Relaxed point defects in LiNb5O8 (P21/c)

Each is one defect in a periodic cell, named by the atoms that it adds and removes. Nearby atoms may have rearranged, and its site needn't be the most stable one. Unless it was free, the lattice is the bulk crystal's, which may come from another functional.

Nb in place of one O atom (Li8Nb41O63, charge -1, atomic moments summing to 1.7 μB), loosely relaxed in r2SCAN:
112
Lattice="-4.7136 0 -9.5051 8.1329 -9.7237 0.0358 -8.1329 -9.7237 -0.0358" pbc="T T T"
O -5.64 -12.082 -9.388
O -5.538 -2.416 -9.423
Li -5.752 -13.941 -9.253
Nb 2.364 -8.471 -9.266
Nb -5.716 -8.406 -9.319
Li -5.948 -4.316 -9.288
Nb -2.646 -6.333 -9.019
O -9.1 -7.518 -8.767
Nb -0.956 -11.281 -8.621
Nb -9.112 -11.187 -8.624
Nb -10.809 -8.679 -8.554
O -1.017 -7.478 -8.548
O -2.727 -2.613 -8.477
O -2.704 -12.388 -8.415
Nb -2.685 -8.924 -8.419
O -4.182 -5.024 -8.305
O -4.395 -14.682 -8.105
O -4.489 -9.82 -8.075
O 3.683 -9.762 -8.07
Nb 1.937 -10.963 -7.757
Nb -6.257 -10.987 -7.717
O -6.201 -7.315 -7.715
O 1.928 -7.389 -7.613
O -7.813 -12.337 -7.462
Nb -7.765 -8.619 -7.545
O 0.383 -12.376 -7.427
Nb 0.345 -8.692 -7.434
O -9.514 -9.737 -7.291
O -1.313 -9.904 -7.181
O -1.647 -5.017 -7.24
O -3.265 -7.292 -7.068
O -1.589 -14.664 -6.99
O -3.349 -17.183 -6.857
Nb -3.352 -13.545 -6.77
Nb -3.34 -3.778 -6.773
O -4.914 -2.525 -6.65
O -4.924 -12.226 -6.608
Nb -4.926 -15.83 -6.521
Nb -4.918 -6.043 -6.519
O -6.679 -14.664 -6.178
O -6.79 -9.778 -6.186
O -6.665 -4.911 -6.211
O 1.412 -9.852 -6.134
O -8.432 -7.393 -5.96
Nb -0.303 -13.554 -5.827
O -0.28 -7.457 -5.825
Nb -0.343 -3.901 -5.82
Nb -2.089 -16.098 -5.647
O -2.008 -12.435 -5.563
Nb -1.955 -6.301 -5.612
O -1.983 -2.682 -5.635
Nb -5.377 -13.314 -4.976
Li -5.459 -9.077 -5.019
Li 2.713 -9.056 -4.961
Nb -5.365 -3.569 -4.968
O -5.529 -7.22 -4.941
O 2.611 -7.201 -4.766
O -7.33 -12.312 -4.725
Nb 0.645 -15.908 -4.57
O 0.78 -12.3 -4.634
Li -7.501 -10.46 -4.559
Li 0.69 -10.429 -4.476
Nb 0.649 -6.185 -4.541
O -2.736 -7.109 -3.962
O -2.76 -16.821 -3.904
Nb -2.715 -3.43 -3.883
Nb -2.673 -13.153 -3.815
Nb -4.402 -5.905 -3.802
Nb -4.43 -15.564 -3.731
O -4.439 -12.077 -3.658
O 3.688 -12.031 -3.639
O 1.943 -14.575 -3.385
O -6.136 -9.747 -3.414
O 1.937 -4.814 -3.377
O 2.008 -9.638 -3.289
O 0.19 -17.015 -2.963
Nb 0.196 -13.407 -2.958
Nb 0.153 -3.681 -3.046
O 0.205 -7.297 -2.9
Nb -1.394 -15.73 -2.743
Nb -1.343 -5.96 -2.729
O -1.385 -2.3 -2.727
O -1.386 -12.046 -2.628
O -3.1 -4.851 -2.516
O -3.135 -14.571 -2.45
O -3.289 -9.724 -2.298
O 4.794 -9.689 -2.261
O -5.07 -7.19 -2.165
Nb -5.084 -10.835 -2.055
Nb 3.03 -10.812 -1.989
O 1.474 -12.143 -1.857
O -6.641 -12.2 -1.79
Nb -6.618 -8.559 -1.821
Nb 1.423 -8.56 -1.662
O -0.35 -14.567 -1.417
O -8.385 -9.707 -1.443
O -0.258 -9.737 -1.381
O 2.53 -6.716 -1.383
O -0.32 -4.789 -1.392
O -2.008 -16.92 -1.081
O -1.978 -7.202 -1.106
Nb -2.035 -10.781 -1.016
Nb 6.11 -10.808 -1.014
Nb -3.767 -8.26 -1.02
O 4.452 -11.985 -0.852
O -3.723 -11.952 -0.845
Nb 4.505 -8.377 -0.789
Li 0.973 -3.807 -0.323
Li 0.995 -15.303 -0.247
Nb 1.051 -11.112 -0.168
Nb -7.088 -10.948 -0.235
O 0.855 -17.144 -0.135

Nb in place of one O atom (Li8Nb41O63, charge -3, atomic moments summing to 1.8 μB), loosely relaxed in r2SCAN:
112
Lattice="-4.7136 0 -9.5051 8.1329 -9.7237 0.0358 -8.1329 -9.7237 -0.0358" pbc="T T T"
O -5.61 -12.114 -9.399
O -5.552 -2.424 -9.418
Li -5.728 -13.951 -9.268
Nb 2.361 -8.465 -9.266
Nb -5.706 -8.399 -9.32
Li -5.933 -4.326 -9.283
Nb -2.66 -6.337 -9.037
O -9.115 -7.523 -8.769
Nb -0.949 -11.274 -8.611
Nb -9.134 -11.174 -8.641
O -1.019 -7.467 -8.56
Nb -10.81 -8.679 -8.548
O -2.74 -2.621 -8.477
O -2.688 -12.383 -8.414
Nb -2.693 -8.913 -8.429
O -4.194 -5.028 -8.305
O -4.398 -14.677 -8.118
O -4.49 -9.817 -8.079
O 3.676 -9.754 -8.057
Nb -6.272 -10.96 -7.773
Nb 1.93 -10.963 -7.755
O -6.208 -7.317 -7.712
O 1.924 -7.381 -7.62
O -7.827 -12.322 -7.478
Nb -7.752 -8.663 -7.531
O 0.371 -12.359 -7.409
Nb 0.343 -8.681 -7.442
O -9.514 -9.741 -7.277
O -1.321 -9.889 -7.18
O -1.648 -5.01 -7.248
O -3.261 -7.286 -7.065
O -1.587 -14.663 -7.002
O -3.351 -17.18 -6.851
Nb -3.366 -13.554 -6.768
Nb -3.341 -3.784 -6.772
O -4.922 -12.22 -6.608
O -4.918 -2.53 -6.648
Nb -4.909 -15.812 -6.5
Nb -4.918 -6.049 -6.513
O -6.681 -14.651 -6.184
O -6.773 -9.779 -6.159
O -6.664 -4.914 -6.21
O 1.401 -9.843 -6.136
O -8.445 -7.424 -5.931
Nb -0.311 -13.57 -5.79
O -0.28 -7.446 -5.831
Nb -0.34 -3.887 -5.833
Nb -2.079 -16.087 -5.656
O -2.002 -12.418 -5.566
Nb -1.946 -6.286 -5.61
O -1.988 -2.677 -5.635
Nb -5.376 -13.298 -4.98
Li -5.464 -9.088 -5.007
Li 2.689 -9.049 -4.96
Nb -5.362 -3.583 -4.966
O -5.509 -7.234 -4.941
O 2.593 -7.21 -4.766
O -7.346 -12.3 -4.724
Nb 0.642 -15.916 -4.575
O 0.816 -12.298 -4.629
Li -7.487 -10.453 -4.563
Li 0.705 -10.447 -4.48
Nb 0.651 -6.17 -4.544
O -2.728 -7.111 -3.964
O -2.756 -16.818 -3.911
Nb -2.725 -3.442 -3.89
Nb -4.426 -15.559 -3.762
Nb -2.676 -13.15 -3.828
Nb -4.399 -5.914 -3.791
O -4.435 -12.066 -3.658
O 3.691 -12.029 -3.644
O 1.948 -14.588 -3.381
O -6.15 -9.749 -3.409
O 1.934 -4.81 -3.378
O 2.001 -9.647 -3.297
Nb 0.153 -3.676 -3.05
O 0.192 -17.024 -2.959
Nb 0.181 -13.415 -2.977
O 0.2 -7.293 -2.906
Nb -1.376 -15.72 -2.749
Nb -1.342 -5.958 -2.731
O -1.391 -2.304 -2.723
O -1.383 -12.061 -2.633
O -3.129 -14.566 -2.461
O -3.099 -4.856 -2.505
O -3.315 -9.725 -2.31
O 4.803 -9.689 -2.27
O -5.052 -7.203 -2.156
Nb -5.094 -10.827 -2.045
Nb 3.027 -10.807 -1.988
O -6.65 -12.201 -1.788
O 1.482 -12.149 -1.848
Nb -6.604 -8.556 -1.809
Nb 1.422 -8.567 -1.655
O -0.333 -14.588 -1.41
O -8.387 -9.706 -1.44
O -0.258 -9.743 -1.383
O 2.525 -6.712 -1.395
O -0.314 -4.788 -1.392
O -2.013 -16.919 -1.082
O -1.978 -7.173 -1.093
Nb -2.029 -10.788 -0.99
Nb 6.108 -10.809 -1.013
Nb -3.728 -8.287 -0.995
O -3.715 -11.958 -0.845
O 4.445 -11.985 -0.848
Nb 4.507 -8.381 -0.794
Li 0.972 -3.801 -0.329
Li 0.988 -15.306 -0.245
Nb 1.049 -11.125 -0.167
Nb -7.092 -10.943 -0.223
O 0.851 -17.142 -0.131

O in place of one Li atom (Li7Nb40O65, charge +1), loosely relaxed in r2SCAN:
112
Lattice="-4.7136 0 -9.5051 8.1329 -9.7237 0.0358 -8.1329 -9.7237 -0.0358" pbc="T T T"
O -5.721 -11.959 -9.364
Nb -5.799 -8.423 -9.366
Nb 2.308 -8.44 -9.382
Li -5.79 -13.852 -9.308
O -5.686 -2.286 -9.26
Li -5.802 -4.192 -9.244
O -9.155 -7.48 -8.758
O -1.072 -7.521 -8.717
Nb -9.112 -11.153 -8.592
Nb -10.836 -8.686 -8.573
Nb -2.764 -8.715 -8.527
O -2.821 -12.205 -8.358
Nb -1.092 -11.308 -8.369
O -2.7 -2.533 -8.347
O -4.427 -14.557 -8.086
O -4.512 -9.768 -8.107
O 3.656 -9.725 -8.061
O -4.36 -4.84 -8.104
O 1.93 -7.279 -7.763
O -6.186 -7.304 -7.734
Nb -6.22 -10.97 -7.628
Nb -7.815 -8.538 -7.563
Nb 2.109 -10.991 -7.477
Nb 0.27 -8.461 -7.524
O -7.79 -12.286 -7.383
O 0.453 -12.18 -7.436
O -9.523 -9.707 -7.275
O -1.433 -9.732 -7.228
O -1.55 -14.53 -7.075
O -1.529 -4.876 -7.021
O -3.325 -17.091 -6.949
O -3.351 -7.408 -6.897
Nb -4.921 -15.833 -6.665
Nb -3.34 -13.489 -6.7
Nb -3.252 -3.773 -6.744
Nb -4.9 -6.034 -6.581
O -4.957 -12.191 -6.529
O -4.788 -2.4 -6.522
O 1.063 -9.824 -6.404
O -6.805 -9.736 -6.23
O -6.635 -4.837 -6.171
O -6.648 -14.604 -6.123
O -8.4 -7.271 -6.037
O -0.209 -7.244 -5.98
Nb -2.042 -15.977 -5.763
Nb -0.285 -13.503 -5.726
Nb -2.068 -6.323 -5.706
Nb -0.29 -3.802 -5.745
O -1.976 -12.274 -5.621
O -1.962 -2.638 -5.524
Li -5.417 -9.025 -5.009
Nb -5.348 -13.275 -4.858
O -5.527 -7.163 -4.93
O 2.735 -6.956 -4.893
Nb -5.326 -3.581 -4.909
Nb 0.661 -15.852 -4.595
O -7.295 -12.252 -4.625
O 0.911 -12.222 -4.628
Li 1.028 -10.348 -4.609
O 2.76 -9.618 -4.585
Li -7.498 -10.393 -4.535
Nb 0.678 -6.11 -4.527
O -2.724 -16.687 -4.037
O -2.719 -7.089 -3.983
Nb -2.605 -13.092 -3.89
Nb -2.643 -3.426 -3.812
Nb -4.399 -5.938 -3.727
Nb -4.417 -15.655 -3.568
O -4.405 -12.082 -3.581
O 1.968 -14.57 -3.365
O 3.705 -12.209 -3.431
O -6.111 -9.727 -3.398
O 1.947 -4.845 -3.265
O 2.289 -9.715 -3.232
O 0.212 -17.011 -3.008
Nb 0.205 -13.396 -3.011
O 0.225 -7.297 -2.969
Nb 0.231 -3.683 -2.939
Nb -1.306 -15.676 -2.787
Nb -1.366 -6.004 -2.766
O -1.343 -11.993 -2.659
O -3.097 -14.543 -2.556
O -1.346 -2.285 -2.611
O -3.114 -4.892 -2.492
O -3.308 -9.717 -2.305
O -5.101 -7.18 -2.169
O 4.827 -9.827 -2.149
Nb -5.092 -10.822 -1.998
O 3.056 -7.129 -2.034
O -6.641 -12.153 -1.798
O 1.465 -12.202 -1.753
Nb 3.073 -10.969 -1.834
Nb -6.651 -8.554 -1.818
Nb 1.481 -8.564 -1.733
O -0.35 -14.547 -1.401
O -8.395 -9.751 -1.423
O -0.266 -9.71 -1.431
O -0.398 -4.821 -1.393
O -2.037 -16.975 -1.226
O -2.003 -7.246 -1.196
Nb -2.053 -10.769 -1.138
Nb 6.127 -10.851 -1.031
Nb -3.813 -8.26 -0.976
Nb 4.347 -8.328 -0.921
O -3.694 -11.932 -0.798
O 4.454 -11.986 -0.588
Li 1 -5.526 -0.256
O 0.806 -17.13 -0.153
Li 0.99 -15.268 -0.25
Nb -7.076 -11.026 -0.189
Nb 0.98 -11.001 -0.207
O 0.852 -7.381 -0.14

O in place of one Li atom (Li7Nb40O65, charge +3), loosely relaxed in r2SCAN:
112
Lattice="-4.7136 0 -9.5051 8.1329 -9.7237 0.0358 -8.1329 -9.7237 -0.0358" pbc="T T T"
Nb 2.366 -8.453 -9.399
Nb -5.773 -8.395 -9.352
O -5.643 -11.972 -9.32
O -5.731 -2.194 -9.297
Li -5.862 -13.873 -9.248
Li -5.818 -4.139 -9.222
O -9.136 -7.492 -8.76
Nb -9.083 -11.19 -8.601
Nb -10.814 -8.715 -8.606
O -0.981 -7.543 -8.646
Nb -0.934 -11.211 -8.46
Nb -2.72 -8.671 -8.361
O -2.728 -2.501 -8.342
O -2.71 -12.208 -8.243
O 3.66 -9.766 -8.194
O -4.407 -14.573 -8.086
O -4.482 -9.746 -8.053
O -4.373 -4.838 -8.061
O 1.896 -7.196 -7.892
O -6.167 -7.298 -7.698
Nb -6.196 -11.003 -7.59
Nb -7.799 -8.525 -7.583
Nb 1.972 -10.892 -7.549
O 0.387 -12.367 -7.408
O -7.772 -12.315 -7.39
Nb 0.374 -8.633 -7.447
O -9.499 -9.726 -7.309
O -1.447 -9.717 -7.215
O -1.522 -14.59 -7.05
O -1.627 -4.845 -7.009
O -3.374 -17.148 -6.941
O -3.367 -7.423 -6.848
Nb -4.974 -15.889 -6.71
Nb -3.325 -13.535 -6.688
Nb -3.314 -3.673 -6.727
O -4.93 -12.243 -6.56
Nb -4.924 -6.024 -6.558
O -4.918 -2.362 -6.434
O -6.809 -9.736 -6.252
O -6.664 -14.625 -6.156
O 2.008 -9.288 -6.167
O -8.372 -7.254 -6.057
O -6.633 -4.852 -6.129
O 0.828 -10.103 -5.926
O -0.276 -7.356 -5.893
Nb -2.067 -16.065 -5.78
Nb -0.298 -13.557 -5.792
Nb -0.305 -3.817 -5.76
Nb -2.039 -6.298 -5.67
O -1.969 -12.349 -5.545
O -1.969 -2.628 -5.522
Li -5.364 -9.015 -5.035
Nb -5.34 -13.27 -4.869
O -5.511 -7.148 -4.898
O 2.729 -6.985 -4.917
Nb -5.346 -3.575 -4.876
O -7.273 -12.264 -4.664
Nb 0.673 -15.897 -4.585
Nb 0.659 -6.123 -4.59
O 0.764 -12.388 -4.519
Li -7.466 -10.402 -4.516
Li 0.578 -10.522 -4.095
O -2.731 -16.755 -4.044
O -2.711 -7.074 -3.945
Nb -2.599 -13.105 -3.822
Nb -2.655 -3.408 -3.809
Nb -4.382 -5.927 -3.697
Nb -4.417 -15.62 -3.635
O -4.378 -12.08 -3.603
O 3.703 -12.167 -3.401
O -6.036 -9.731 -3.425
O 1.959 -14.568 -3.311
O 1.963 -4.85 -3.313
O 2.036 -9.731 -3.124
O 0.247 -17.053 -3.006
Nb 0.267 -3.69 -2.968
O 0.228 -7.246 -2.934
Nb -1.337 -15.813 -2.841
Nb 0.248 -13.365 -2.804
Nb -1.378 -5.943 -2.745
O -1.261 -2.256 -2.707
O -1.32 -11.975 -2.602
O -3.064 -14.591 -2.549
O -3.118 -4.851 -2.464
O -3.248 -9.716 -2.284
O 4.859 -9.76 -2.165
O -5.069 -7.159 -2.15
Nb -5.04 -10.828 -2.023
O 3.071 -7.084 -2.04
Nb 3.093 -10.88 -1.855
Nb 1.459 -8.424 -1.854
O -6.597 -12.16 -1.847
Nb -6.595 -8.572 -1.838
O 1.451 -12.113 -1.719
O -8.335 -9.743 -1.518
O -0.415 -14.596 -1.449
O -0.359 -4.784 -1.384
O -1.996 -17.111 -1.342
O -0.224 -9.677 -1.347
Nb 6.195 -10.852 -1.187
O -1.969 -7.194 -1.158
Nb -2.023 -10.726 -1.024
Nb -3.772 -8.255 -0.997
Nb 4.335 -8.291 -0.861
O -3.664 -11.947 -0.804
O 4.492 -11.918 -0.68
O 0.838 -17.139 -0.173
Li 1.029 -15.299 -0.228
Nb -7.055 -11.035 -0.236
Li 1.034 -5.504 -0.213
O 0.984 -7.447 -0.114
Nb 1.063 -11.021 -0.045

O in place of one Li atom (Li7Nb40O65, charge -1), loosely relaxed in r2SCAN:
112
Lattice="-4.7136 0 -9.5051 8.1329 -9.7237 0.0358 -8.1329 -9.7237 -0.0358" pbc="T T T"
Nb -5.74 -18.151 -9.408
O -5.602 -12.059 -9.374
Nb -5.762 -8.464 -9.381
Li -5.738 -13.916 -9.263
Li -5.699 -4.156 -9.263
O -5.585 -2.304 -9.256
O -9.109 -7.503 -8.79
O -1.062 -7.411 -8.801
Nb -9.045 -11.171 -8.601
Nb -10.789 -8.679 -8.549
Nb -2.667 -8.665 -8.545
Nb -0.917 -11.125 -8.441
O -2.694 -2.476 -8.335
O -2.695 -12.207 -8.245
O -4.448 -9.729 -8.144
O 3.702 -9.705 -8.091
O -4.314 -4.861 -8.127
O -4.346 -14.571 -8.049
O -6.184 -7.303 -7.783
O 1.94 -7.176 -7.835
Nb -6.188 -10.911 -7.722
Nb 1.954 -10.814 -7.627
Nb -7.774 -8.589 -7.57
Nb 0.325 -8.488 -7.623
O -7.762 -12.258 -7.381
O 0.376 -12.174 -7.257
O -9.515 -9.711 -7.282
O -1.412 -9.627 -7.224
O -3.314 -17.104 -6.965
O -1.564 -14.559 -7.032
O -1.575 -4.802 -7.027
O -3.321 -7.386 -6.941
Nb -3.318 -3.699 -6.753
Nb -4.933 -15.867 -6.672
Nb -3.323 -13.465 -6.67
Nb -4.914 -6.029 -6.598
O -4.925 -12.167 -6.524
O -4.891 -2.4 -6.504
O -6.761 -9.732 -6.198
O -6.657 -4.878 -6.191
O -6.649 -14.587 -6.142
O 1.194 -9.579 -6.142
O -0.241 -7.107 -6.136
O -8.396 -7.34 -6.013
Nb -0.298 -3.784 -5.758
Nb -2.015 -16.006 -5.719
Nb -0.281 -13.513 -5.716
Nb -2.048 -6.3 -5.74
O -1.975 -12.326 -5.526
O -1.979 -2.622 -5.519
Li -5.38 -9.055 -5.033
O -5.512 -7.207 -4.962
Nb -5.367 -3.603 -4.982
Nb -5.351 -13.277 -4.894
O 0.569 -9.291 -4.906
O 2.719 -7.033 -4.931
Nb 0.674 -15.902 -4.602
O -7.293 -12.258 -4.619
O 0.907 -12.282 -4.565
Nb 0.661 -6.145 -4.603
Li -7.427 -10.407 -4.547
O -2.715 -16.777 -4.018
O -2.698 -7.113 -4.022
Nb -2.586 -13.126 -3.805
Li 0.266 -10.687 -3.765
Nb -4.379 -5.968 -3.787
Nb -2.612 -3.435 -3.803
Nb -4.395 -15.642 -3.671
O -4.41 -12.129 -3.559
O 1.982 -14.629 -3.373
O 3.668 -12.305 -3.423
O -6.044 -9.745 -3.39
O 1.946 -4.854 -3.333
O 0.218 -17.053 -3.004
Nb 0.244 -13.488 -2.969
O 2.189 -9.787 -3.045
O 0.254 -7.219 -2.918
Nb 0.208 -3.689 -2.94
Nb -1.324 -15.701 -2.787
Nb -1.383 -5.989 -2.797
O -1.252 -11.979 -2.695
O -1.383 -2.354 -2.57
O -3.118 -14.585 -2.508
O -3.141 -4.907 -2.505
O -3.276 -9.768 -2.315
O 4.789 -9.815 -2.213
O -5.041 -7.231 -2.216
O 3.073 -7.14 -2.126
Nb -5.035 -10.875 -1.998
Nb 3.131 -11.062 -1.924
Nb -6.621 -8.57 -1.862
Nb 1.513 -8.456 -1.892
O -6.628 -12.172 -1.793
O 1.473 -12.218 -1.716
O -0.327 -14.621 -1.363
O -8.366 -9.74 -1.444
O -0.211 -9.717 -1.436
O -0.36 -4.864 -1.406
O -1.989 -16.95 -1.214
O -1.983 -7.251 -1.213
Nb -1.984 -10.793 -1.061
Nb -3.748 -8.307 -1.002
Nb 6.128 -10.763 -0.888
Nb 4.45 -8.319 -0.923
O -3.665 -11.972 -0.81
O 4.455 -11.977 -0.636
Li 1.029 -5.566 -0.264
O 0.937 -17.132 -0.185
Li 1.044 -15.274 -0.218
Nb -7.061 -11.01 -0.203
O 0.896 -7.443 -0.19
Nb 1.09 -11.081 -0.094

O in place of one Li atom (Li7Nb40O65, charge -3), loosely relaxed in r2SCAN:
112
Lattice="-4.7136 0 -9.5051 8.1329 -9.7237 0.0358 -8.1329 -9.7237 -0.0358" pbc="T T T"
Nb 2.333 -8.413 -9.376
O -5.618 -2.301 -9.352
Li -5.722 -13.887 -9.278
O -5.609 -12.055 -9.345
Nb -5.784 -8.435 -9.332
Li -5.748 -4.173 -9.247
O -9.142 -7.491 -8.759
O -1.033 -7.477 -8.77
Nb -0.995 -11.164 -8.554
Nb -9.09 -11.147 -8.572
Nb -10.836 -8.669 -8.554
Nb -2.723 -8.691 -8.546
O -2.708 -2.51 -8.352
O -2.725 -12.228 -8.29
O -4.375 -14.575 -8.068
O -4.477 -9.742 -8.112
O 3.647 -9.728 -8.092
O -4.367 -4.858 -8.136
O 1.933 -7.214 -7.782
Nb -6.244 -10.893 -7.715
O -6.221 -7.298 -7.725
Nb 1.944 -10.992 -7.622
Nb -7.799 -8.582 -7.531
Nb 0.283 -8.426 -7.54
O 0.355 -12.276 -7.351
O -7.805 -12.233 -7.359
O -9.562 -9.7 -7.262
O -1.377 -9.677 -7.27
O -1.595 -14.563 -7.037
O -1.535 -4.852 -7.019
O -3.337 -17.089 -6.933
O -3.33 -7.405 -6.894
Nb -3.321 -3.773 -6.762
Nb -3.349 -13.451 -6.691
Nb -4.927 -15.829 -6.636
Nb -4.885 -6.044 -6.56
O -4.931 -2.493 -6.618
O -4.943 -12.166 -6.522
O 1.113 -9.761 -6.419
O -6.79 -9.714 -6.157
O -6.657 -4.877 -6.167
O -6.665 -14.573 -6.132
O -0.222 -7.224 -5.992
O -8.436 -7.356 -5.947
Nb -2.037 -15.992 -5.697
Nb -0.302 -13.529 -5.731
Nb -2.091 -6.28 -5.702
Nb -0.312 -3.772 -5.709
O -1.994 -12.319 -5.543
O -2.019 -2.62 -5.54
Li -5.435 -9.033 -5.011
Nb -5.362 -13.268 -4.894
O -5.561 -7.195 -4.926
O 2.692 -6.962 -4.894
Nb -5.352 -3.592 -4.944
Li 1.098 -10.392 -4.679
Nb 0.652 -15.871 -4.582
O -7.281 -12.229 -4.61
O 0.873 -12.232 -4.61
O 2.804 -9.607 -4.593
Li -7.447 -10.39 -4.528
Nb 0.657 -6.086 -4.538
O -2.746 -16.75 -3.988
O -2.691 -7.102 -3.973
Nb -2.618 -13.115 -3.828
Nb -4.395 -5.943 -3.783
Nb -2.647 -3.428 -3.816
Nb -4.423 -15.636 -3.601
O -4.418 -12.089 -3.58
O 3.684 -12.205 -3.477
O 1.966 -14.589 -3.367
O -6.079 -9.727 -3.383
O 2.246 -9.69 -3.262
O 1.932 -4.824 -3.286
O 0.202 -17.013 -2.974
Nb 0.209 -13.411 -2.988
O 0.211 -7.287 -2.974
Nb 0.174 -3.665 -2.945
Nb -1.33 -15.667 -2.778
Nb -1.365 -5.984 -2.743
O -1.368 -12.059 -2.6
O -1.393 -2.304 -2.606
O -3.132 -14.562 -2.486
O -3.145 -4.882 -2.502
O -3.29 -9.744 -2.29
O 4.839 -9.774 -2.237
O -5.061 -7.211 -2.18
O 3.032 -7.145 -2.074
Nb -5.067 -10.843 -2.001
Nb 3.088 -10.945 -1.889
O -6.637 -12.138 -1.809
Nb -6.621 -8.55 -1.818
O 1.487 -12.192 -1.748
Nb 1.451 -8.563 -1.74
O -0.328 -14.575 -1.377
O -8.396 -9.72 -1.424
O -0.264 -9.737 -1.388
O -0.382 -4.844 -1.373
O -2.027 -16.946 -1.205
O -2.006 -7.238 -1.171
Nb -2.04 -10.792 -0.997
Nb 6.097 -10.79 -0.966
Nb -3.778 -8.299 -0.971
Nb 4.356 -8.324 -0.976
O -3.723 -11.965 -0.788
O 4.468 -12.02 -0.722
Li 0.991 -5.53 -0.26
O 0.85 -17.112 -0.154
Li 1.014 -15.267 -0.233
Nb -7.069 -11 -0.2
Nb 1.042 -11.046 -0.151
O 0.866 -7.37 -0.155

O in place of one Nb atom (Li8Nb39O65, charge +1, atomic moments summing to 1.8 μB), loosely relaxed in r2SCAN:
112
Lattice="-4.7136 0 -9.5051 8.1329 -9.7237 0.0358 -8.1329 -9.7237 -0.0358" pbc="T T T"
O -5.584 -12.01 -9.367
Nb 2.352 -8.52 -9.35
O -5.596 -2.342 -9.355
Li -5.87 -13.828 -9.259
Nb -5.763 -8.368 -9.333
Li -5.727 -4.201 -9.312
O -1.05 -7.507 -8.691
O -9.164 -7.449 -8.724
Nb -0.937 -11.166 -8.56
Nb -9.098 -11.133 -8.541
Nb -10.832 -8.65 -8.548
Nb -2.71 -8.667 -8.461
O -2.734 -12.281 -8.358
O -2.703 -2.494 -8.319
O -4.482 -9.725 -8.122
O 3.661 -9.713 -8.061
O -4.383 -4.866 -8.124
O -4.442 -14.562 -7.985
Nb 1.904 -10.914 -7.684
Nb -6.231 -10.836 -7.725
O -6.231 -7.269 -7.729
O 1.906 -7.302 -7.721
O -7.73 -12.31 -7.466
Nb 0.279 -8.682 -7.491
Nb -7.775 -8.602 -7.548
O 0.331 -12.236 -7.319
O -1.44 -9.752 -7.184
O -9.583 -9.683 -7.249
O -1.559 -4.871 -6.976
O -3.414 -17.017 -6.872
O -1.724 -14.541 -6.897
O -3.378 -7.419 -6.867
Nb -3.539 -13.162 -6.847
Nb -5.163 -15.905 -6.7
Nb -3.373 -3.765 -6.736
O -4.933 -12.077 -6.512
Nb -4.915 -6.024 -6.521
O -4.913 -2.42 -6.532
O -6.681 -14.682 -6.323
O -6.696 -4.863 -6.151
O -6.796 -9.708 -6.14
O 1.408 -9.697 -6.125
O -8.501 -7.372 -5.913
O -0.278 -7.367 -5.923
Nb -0.2 -3.813 -5.922
Nb -1.987 -16.081 -5.742
Nb -0.313 -13.534 -5.721
Nb -2.091 -6.338 -5.683
O -2.169 -12.425 -5.493
O -1.944 -2.732 -5.52
O -3.867 -14.636 -5.32
Li 2.835 -9.088 -4.992
Li -5.436 -9.027 -4.974
O -5.586 -7.172 -4.889
O 2.734 -7.14 -4.874
Nb -5.384 -3.563 -4.943
O -7.525 -12.36 -4.627
O 0.767 -12.216 -4.566
Nb 0.708 -6.168 -4.647
Nb 0.659 -15.859 -4.537
Li -7.443 -10.466 -4.543
Li 0.727 -10.361 -4.503
O -2.773 -16.625 -3.99
O -2.698 -7.11 -3.952
Nb -4.39 -5.908 -3.768
Nb -2.646 -3.434 -3.804
Nb -2.767 -12.919 -3.674
O 3.715 -12.118 -3.556
O -4.349 -12.007 -3.537
Nb -4.599 -15.704 -3.439
O 1.938 -14.58 -3.326
O -6.127 -9.743 -3.342
O 2.106 -9.651 -3.344
O 2.006 -4.835 -3.315
Nb 0.222 -13.456 -2.976
O 0.258 -7.249 -2.993
O 0.176 -17.01 -2.931
Nb 0.338 -3.586 -2.908
Nb -1.338 -5.964 -2.819
Nb -1.346 -15.706 -2.728
O -3.23 -14.529 -2.564
O -1.453 -12.059 -2.623
O -1.32 -2.327 -2.621
O -3.092 -4.867 -2.468
O 4.797 -9.759 -2.279
O -3.337 -9.676 -2.243
O -5.072 -7.181 -2.171
Nb 3.069 -10.869 -2.024
Nb -5.064 -10.809 -1.988
O 3.092 -7.168 -2.033
O 1.493 -12.168 -1.789
Nb 1.44 -8.588 -1.755
Nb -6.631 -8.498 -1.836
O -6.621 -12.17 -1.742
O -0.264 -4.853 -1.494
O -8.376 -9.731 -1.44
O -0.268 -9.706 -1.408
O -0.438 -14.538 -1.345
O -1.991 -7.188 -1.206
O -2.013 -16.952 -1.145
Nb 6.121 -10.812 -1.018
Nb -2.063 -10.702 -0.923
Nb -3.759 -8.212 -0.938
O -3.727 -11.91 -0.772
O 4.43 -11.949 -0.763
Nb 4.469 -8.379 -0.826
Li 0.953 -15.255 -0.218
Nb 1.025 -10.992 -0.216
Li 1.057 -5.53 -0.21
O 0.835 -17.123 -0.146
Nb -7.08 -11.012 -0.141
O 0.925 -7.378 -0.148
